Relaxed crystal structures

In2SiS3 (P-1), relaxed in r2SCAN+rVV10:
{"group": "P-1", "cell": {"a": 6.273, "b": 6.607, "c": 8.21, "alpha": 66.17, "beta": 76.93, "gamma": 78.46}, "sites": [["Si", "2i", 0.0495, 0.8894, 0.1821], ["S", "2i", 1.0014, 0.2402, 0.0097], ["S", "2i", 0.3782, 0.7928, 0.2241], ["S", "2i", 0.8246, 0.8074, 0.4215], ["In", "2i", 0.5136, 0.7701, 0.8455], ["In", "2i", 0.2143, 0.6408, 0.597]]}

Sn3SiS2F6 (P31m), relaxed in r2SCAN+rVV10:
{"group": "P31m", "cell": {"a": 7.407, "c": 4.413}, "sites": [["Sn", "3c", 0.4454, 0, 0], ["Si", "1a", 0, 0, 0.1048], ["S", "2b", "1/3", "2/3", 0.3474], ["F", "3c", 0.1891, 0, 0.3197], ["F", "3c", 0.8105, 0, 0.8886]]}

Sn2SiSF6 (P1), relaxed in r2SCAN+rVV10:
{"group": "P1", "cell": {"a": 5.149, "b": 4.982, "c": 6.668, "alpha": 101.16, "beta": 93.88, "gamma": 88.63}, "sites": [["S", "1a", 0, 0, 0], ["Sn", "1a", 0.4089, 0.7502, 0.0677], ["Sn", "1a", -0.0553, 0.9589, 0.6206], ["Si", "1a", 0.4512, 0.4175, 0.5141], ["F", "1a", 0.7128, 0.4573, 0.3951], ["F", "1a", 0.1873, 0.3805, 0.6475], ["F", "1a", 0.483, 0.7397, 0.6609], ["F", "1a", 0.4158, 0.0907, 0.3818], ["F", "1a", 0.6387, 0.2957, 0.7017], ["F", "1a", 0.2561, 0.5416, 0.3396]]}

Sn2SiSF6 (P1), relaxed in r2SCAN+rVV10:
{"group": "P1", "cell": {"a": 7.271, "b": 4.364, "c": 5.178, "alpha": 90.78, "beta": 91.88, "gamma": 91.28}, "sites": [["S", "1a", 0.99, 0, 0], ["Sn", "1a", 0.2563, 0.6674, -0.1351], ["Sn", "1a", 0.897, 0.6455, 0.3521], ["Si", "1a", 0.4999, 0.2294, 0.3536], ["F", "1a", 0.6771, -0.01, 0.4179], ["F", "1a", 0.3547, 0.0239, 0.5305], ["F", "1a", 0.4435, 0.0162, 0.082], ["F", "1a", 0.3252, 0.4705, 0.279], ["F", "1a", 0.5706, 0.4451, 0.6028], ["F", "1a", 0.6417, 0.4431, 0.1584]]}

Sb2SiS3F4 (C2), relaxed in r2SCAN+rVV10:
{"group": "C2", "cell": {"a": 11.283, "b": 4.907, "c": 9.251, "beta": 76.23}, "sites": [["Sb", "4c", 0.8329, 0.33, 0.101], ["S", "4c", 0.6806, 0.9604, 0.15], ["S", "2a", 0, 0.0103, 0], ["Si", "2b", 0, 0.1338, 0.5], ["F", "4c", 0.0754, 0.946, 0.3755], ["F", "4c", 0.0892, 0.3167, 0.5632]]}

Sb2SiS3F4 (P31m), relaxed in r2SCAN+rVV10:
{"group": "P31m", "cell": {"a": 7.101, "c": 4.417}, "sites": [["Sb", "2b", "1/3", "2/3", 0.255], ["S", "3c", 0.441, 0, -0.0518], ["Si", "1a", 0, 0, 0.3078], ["F", "1a", 0, 0, -0.0436], ["F", "3c", 0.7939, 0, 0.4334]]}

Ge3SiS2F6 (P31m), relaxed in r2SCAN:
{"group": "P31m", "cell": {"a": 7.124, "c": 4.526}, "sites": [["Ge", "3c", 0.4478, 0, 0], ["Si", "1a", 0, 0, 0.0078], ["S", "2b", "1/3", "2/3", 0.3023], ["F", "3c", 0.1938, 0, 0.235], ["F", "3c", 0.8028, 0, 0.8106]]}

K4TiSiS6 (Cm), relaxed in r2SCAN:
{"group": "Cm", "cell": {"a": 15.455, "b": 6.732, "c": 9.364, "beta": 136.1}, "sites": [["Ti", "2a", 0.124, 0, 0.051], ["Si", "2a", 0.8875, 0, 0.9366], ["S", "4b", 0.9967, 0.252, 0.984], ["S", "2a", 0.3108, 0, 0.3746], ["S", "2a", 0.1305, 0, 0.8236], ["S", "2a", 0.8939, 0, 0.166], ["S", "2a", 0.7142, 0, 0.6294], ["K", "2a", 0.1999, 0, 0.5674], ["K", "2a", 0.8279, 0, 0.4424], ["K", "2a", 0.4292, 0, 0.2009], ["K", "2a", 0.5958, 0, 0.7984]]}

Sb2SiS3F4 (R3), relaxed in r2SCAN+rVV10:
{"group": "R3", "cell": {"a": 7.054, "c": 14.745}, "sites": [["Sb", "3a", 0, 0, 0.425], ["Sb", "3a", 0, 0, 0.7581], ["S", "9b", 0.4388, 0.0001, -0.0004], ["Si", "3a", 0, 0, 0.0964], ["F", "3a", 0, 0, 0.9914], ["F", "9b", 0.7996, 0.0088, 0.1377]]}

Sb2SiS2F6 (C2), relaxed in r2SCAN+rVV10:
{"group": "C2", "cell": {"a": 14.19, "b": 4.145, "c": 6.903, "beta": 92.77}, "sites": [["Sb", "4c", 0.2196, 0, 0.7128], ["Si", "2a", 0, 0.3941, 0], ["S", "4c", 0.1429, 0.6084, 0.4811], ["F", "4c", 0.0038, 0.1776, 0.1849], ["F", "4c", 0.0887, 0.6179, 0.9931], ["F", "4c", 0.2085, 0.1468, 0.152]]}

Sb2SiS4F4 (C2), relaxed in r2SCAN+rVV10:
{"group": "C2", "cell": {"a": 14.837, "b": 3.953, "c": 9.124, "beta": 80.11}, "sites": [["Sb", "4c", 0.8452, 0.324, 0.065], ["S", "4c", 0.7204, 0.8096, 0.1621], ["S", "4c", 0.9564, -0.19, 0.9217], ["Si", "2b", 0, 0.5493, 0.5], ["F", "4c", 0.9664, 0.3232, 0.3797], ["F", "4c", 0.0818, 0.7746, 0.4267]]}
